Relaxed surfaces of BaHg5 (P6/mmm)

Miller indices refer to the conventional cell with roughly a = 5.2 Å, c = 6.8 Å. A slab's termination, or an adsorbate's site, needn't be the most stable one. Unless it was free, the lattice is the bulk crystal's, which may come from another functional.

A (0001) slab (2 Ba and 10 Hg atoms), relaxed in PBEsol with the first 6 atoms held:
12
Lattice="5.1685 0 0 -2.5843 4.4761 0 0 0 28.0473" pbc="T T F"
Ba 0 0 11.349
Hg 2.584 1.492 13.248
Hg 0 2.984 13.248
Hg 0 0 14.799
Hg 2.584 1.492 16.35
Hg 0 2.984 16.35
Hg 0 0 8.095
Hg 2.584 1.492 9.455
Hg 0 2.984 9.455
Ba 0 0 18.261
Hg 2.584 1.492 20.112
Hg 0 2.984 20.112

A (0001) slab (4 Ba and 20 Hg atoms), relaxed in PBEsol:
24
Lattice="5.1685 0 0 0 8.9521 0 0 0 29.5979" pbc="T T F"
Hg 0 0 8.131
Hg 2.584 1.51 9.441
Hg 2.584 7.442 9.441
Hg 0 3.001 9.508
Hg 0 5.951 9.508
Ba 0 0 11.363
Ba 2.584 4.476 11.354
Hg 0 2.979 13.227
Hg 0 5.973 13.227
Hg 2.584 1.496 13.289
Hg 2.584 7.456 13.289
Hg 0 0 14.79
Hg 2.584 4.476 14.808
Hg 0 2.98 16.309
Hg 0 5.972 16.309
Hg 2.584 1.497 16.371
Hg 2.584 7.455 16.371
Ba 0 0 18.244
Ba 2.584 4.476 18.235
Hg 2.584 1.475 20.09
Hg 2.584 7.477 20.09
Hg 0 2.966 20.157
Hg 0 5.986 20.157
Hg 2.584 4.476 21.467

A (11-20) slab (5 Ba and 25 Hg atoms), relaxed in PBEsol:
30
Lattice="6.899 0 0 0 8.9521 0 0 0 26.137" pbc="T T F"
Hg 1.961 2.965 7.814
Hg 4.938 2.965 7.814
Hg 1.961 5.987 7.814
Hg 4.938 5.987 7.814
Ba 0 0 7.993
Hg 3.449 0 8.029
Ba 0 4.476 10.336
Hg 1.905 1.504 10.52
Hg 4.994 1.504 10.52
Hg 1.905 7.448 10.52
Hg 4.994 7.448 10.52
Hg 3.449 4.476 10.607
Ba 0 0 13.069
Hg 3.449 0 13.069
Hg 1.843 3.009 13.069
Hg 5.056 3.009 13.069
Hg 1.843 5.944 13.069
Hg 5.056 5.944 13.069
Hg 3.449 4.476 15.53
Hg 1.905 1.504 15.617
Hg 4.994 1.504 15.617
Hg 1.905 7.448 15.617
Hg 4.994 7.448 15.617
Ba 0 4.476 15.801
Ba 0 0 18.144
Hg 3.449 0 18.108
Hg 1.961 2.965 18.323
Hg 4.938 2.965 18.323
Hg 1.961 5.987 18.323
Hg 4.938 5.987 18.323

A (10-10) slab (3 Ba and 15 Hg atoms), relaxed in PBEsol:
18
Lattice="5.1685 0 0 0 6.899 0 0 0 27.7362" pbc="T T F"
Hg 0 1.981 7.883
Hg 0 4.918 7.883
Ba 2.584 0 9.348
Hg 2.584 3.449 9.452
Hg 0 1.91 10.928
Hg 0 4.989 10.928
Hg 2.584 1.882 12.374
Hg 2.584 5.017 12.374
Ba 0 0 13.868
Hg 0 3.449 13.868
Hg 2.584 1.882 15.362
Hg 2.584 5.017 15.362
Hg 0 1.91 16.808
Hg 0 4.989 16.808
Hg 2.584 3.449 18.284
Ba 2.584 0 18.388
Hg 0 1.981 19.853
Hg 0 4.918 19.853

A (10-12) slab (5 Ba and 25 Hg atoms), relaxed in PBEsol:
30
Lattice="5.1685 0 0 0 11.3021 0 0 0 27.9156" pbc="T T F"
Hg 2.584 1.988 7.975
Hg 0 8.057 8.233
Ba 0 4.286 8.51
Hg 2.584 9.895 8.512
Hg 0 0.606 8.707
Hg 2.584 6.691 8.911
Hg 2.584 4.242 10.769
Hg 0 9.667 10.782
Ba 2.584 0.673 11.204
Hg 0 6.336 11.233
Hg 2.584 8.362 11.556
Hg 0 3.088 11.78
Hg 2.584 5.982 13.362
Hg 0 0.681 13.58
Hg 2.584 2.771 13.958
Ba 0 8.422 13.958
Hg 0 4.862 14.336
Hg 2.584 10.863 14.554
Hg 0 2.455 16.136
Hg 2.584 8.483 16.359
Ba 2.584 4.869 16.712
Hg 0 10.509 16.683
Hg 2.584 1.301 17.146
Hg 0 7.178 17.133
Hg 2.584 10.154 19.005
Hg 0 4.937 19.208
Ba 0 1.257 19.406
Hg 2.584 6.95 19.403
Hg 0 8.788 19.683
Hg 2.584 3.555 19.94

A (10-11) slab (8 Ba and 40 Hg atoms), relaxed in PBEsol:
48
Lattice="8.6203 0 0 -3.0989 9.8616 0 0 0 30.8199" pbc="T T F"
Hg 2.657 0.849 8.11
Hg -1.345 7.783 8.537
Hg 0.268 2.754 8.596
Hg -1.455 4.984 9.505
Ba 5.591 1.757 9.608
Ba 4 6.704 9.662
Hg 0.058 0.027 9.879
Hg 2.669 3.528 10.108
Hg 1.05 8.497 10.108
Hg 0.977 5.727 11.212
Hg 2.607 0.833 11.449
Hg -0.471 2.531 11.821
Hg -2.005 7.524 11.776
Hg 5.319 4.383 11.89
Hg 3.622 9.289 12.019
Hg 3.722 6.568 13.09
Hg 5.284 1.707 13.155
Hg -0.847 5.161 13.567
Hg 0.695 0.202 13.659
Ba 2.287 3.468 13.671
Ba 0.74 8.333 13.71
Hg 7.778 2.445 14.979
Hg 6.125 7.333 14.956
Hg 5.196 4.291 15.405
Hg 3.621 9.315 15.415
Hg 4.138 1.299 15.841
Hg 2.692 6.273 15.864
Ba 1.008 0.277 17.149
Ba -0.543 5.273 17.11
Hg 2.601 3.542 17.161
Hg 1.044 8.445 17.253
Hg 6.632 2.038 17.665
Hg 5.095 7.038 17.73
Hg 5.195 4.317 18.801
Hg 3.498 9.223 18.93
Hg 3.766 1.214 18.999
Hg 2.201 6.082 19.044
Hg 0.688 2.911 19.371
Hg -0.78 7.879 19.608
Hg 0.626 0.216 20.712
Hg -0.853 5.109 20.712
Hg 3.238 3.718 20.941
Ba 6.325 1.987 21.212
Ba 4.817 6.902 21.158
Hg 1.652 8.622 21.314
Hg 3.028 0.991 22.224
Hg 1.541 5.823 22.283
Hg 0.639 2.895 22.71

A (21-30) slab (7 Ba and 35 Hg atoms), relaxed in PBEsol:
42
Lattice="6.899 0 0 0 13.6746 0 0 0 27.0786" pbc="T T F"
Hg 1.98 12.625 7.889
Hg 4.919 12.625 7.889
Ba 0 9.762 8.609
Hg 3.449 9.696 8.686
Hg 1.945 6.834 8.956
Hg 4.954 6.834 8.956
Hg 1.947 3.894 9.468
Hg 4.952 3.894 9.468
Hg 3.449 1.076 9.916
Ba 0 0.96 10.075
Hg 1.92 11.668 10.797
Hg 4.979 11.668 10.797
Hg 1.911 8.709 11.405
Hg 4.988 8.709 11.405
Ba 0 5.81 11.77
Hg 3.449 5.842 11.945
Hg 1.894 2.947 12.383
Hg 5.005 2.947 12.383
Hg 1.894 0.058 12.874
Hg 5.005 0.058 12.874
Ba 0 10.744 13.539
Hg 3.449 10.744 13.539
Hg 1.894 7.756 14.205
Hg 5.005 7.756 14.205
Hg 1.894 4.868 14.695
Hg 5.005 4.868 14.695
Hg 3.449 1.972 15.133
Ba 0 2.004 15.309
Hg 1.911 12.78 15.674
Hg 4.988 12.78 15.674
Hg 1.92 9.821 16.282
Hg 4.979 9.821 16.282
Ba 0 6.854 17.004
Hg 3.449 6.738 17.163
Hg 1.947 3.92 17.61
Hg 4.952 3.92 17.61
Hg 1.945 0.98 18.123
Hg 4.954 0.98 18.123
Hg 3.449 11.792 18.392
Ba 0 11.727 18.47
Hg 1.98 8.864 19.189
Hg 4.919 8.864 19.189

A (21-31) slab (14 Ba and 70 Hg atoms), relaxed in PBEsol:
84
Lattice="11.3021 0 0 -1.3316 17.189 0 0 0 27.3018" pbc="T T F"
Hg 0.534 14.45 8.195
Hg 0.298 2.39 8.557
Hg 8.973 13.446 8.568
Hg 7.06 3.437 8.696
Hg -0.387 11.236 8.695
Hg 6.417 11.944 8.692
Hg 9.786 4.691 8.913
Ba 3.561 3.49 8.992
Ba 2.895 12.091 8.979
Hg 8.935 1.216 9.283
Hg 8.378 9.786 9.293
Hg 2.368 0.223 9.413
Hg 1.69 8.879 9.576
Hg 5.655 0.801 9.702
Hg 4.943 9.365 9.703
Hg 10.496 7.372 9.886
Hg 9.744 16.025 9.926
Ba 7.056 6.662 10.225
Ba 6.377 15.228 10.181
Hg 3.543 6.663 10.294
Hg 2.864 15.22 10.271
Hg 1.056 5.046 10.713
Hg 0.394 13.412 11.135
Hg 5.863 3.576 11.524
Hg 5.252 12.074 11.519
Hg 8.504 12.776 11.549
Hg 8.913 4.098 11.71
Ba 0.034 1.639 11.941
Hg 3.535 1.698 11.942
Ba -0.641 10.165 11.986
Hg 2.86 10.357 12.043
Hg 7.832 1.217 12.14
Hg 7.18 9.775 12.13
Hg 4.22 16.553 12.609
Hg 9.359 7.078 12.745
Hg 4.849 8.008 12.676
Hg 0.769 16.13 12.664
Hg 1.522 7.606 12.811
Hg 8.808 15.691 12.82
Hg 6.417 13.96 13.443
Hg 0.066 4.689 13.484
Ba 3.545 4.937 13.651
Ba 2.88 13.532 13.651
Hg 7.025 5.185 13.818
Hg -0.658 13.103 13.859
Hg 5.569 2.268 14.491
Hg 8.253 11.372 14.482
Hg 2.242 1.866 14.626
Hg 9.034 2.796 14.557
Hg 4.99 10.933 14.638
Hg 1.539 10.51 14.692
Hg 11.213 0.099 15.172
Hg 10.561 8.657 15.162
Hg 2.899 16.706 15.259
Ba 6.4 16.898 15.316
Hg 3.556 8.176 15.359
Ba 7.057 8.234 15.361
Hg 9.48 5.776 15.592
Hg 1.227 6.298 15.778
Hg 8.557 14.287 15.753
Hg 0.507 14.989 15.783
Hg 5.365 13.652 16.166
Hg 6.035 4.828 16.589
Hg 3.547 3.211 17.008
Hg 2.895 11.843 17.031
Ba 0.035 3.212 17.077
Ba -0.618 11.835 17.12
Hg 7.897 2.502 17.416
Hg 7.317 11.038 17.376
Hg 2.147 0.509 17.599
Hg 1.436 9.073 17.6
Hg 5.401 0.995 17.725
Hg 4.722 9.651 17.889
Hg 10.015 0.088 18.009
Hg 9.458 8.658 18.019
Ba 3.53 6.384 18.31
Ba 2.865 14.972 18.323
Hg 8.607 5.183 18.389
Hg 0.031 6.437 18.606
Hg -0.657 15.119 18.61
Hg 6.146 15.827 18.607
Hg 6.792 7.484 18.744
Hg 8.088 13.617 18.734
Hg 5.226 12.613 19.107
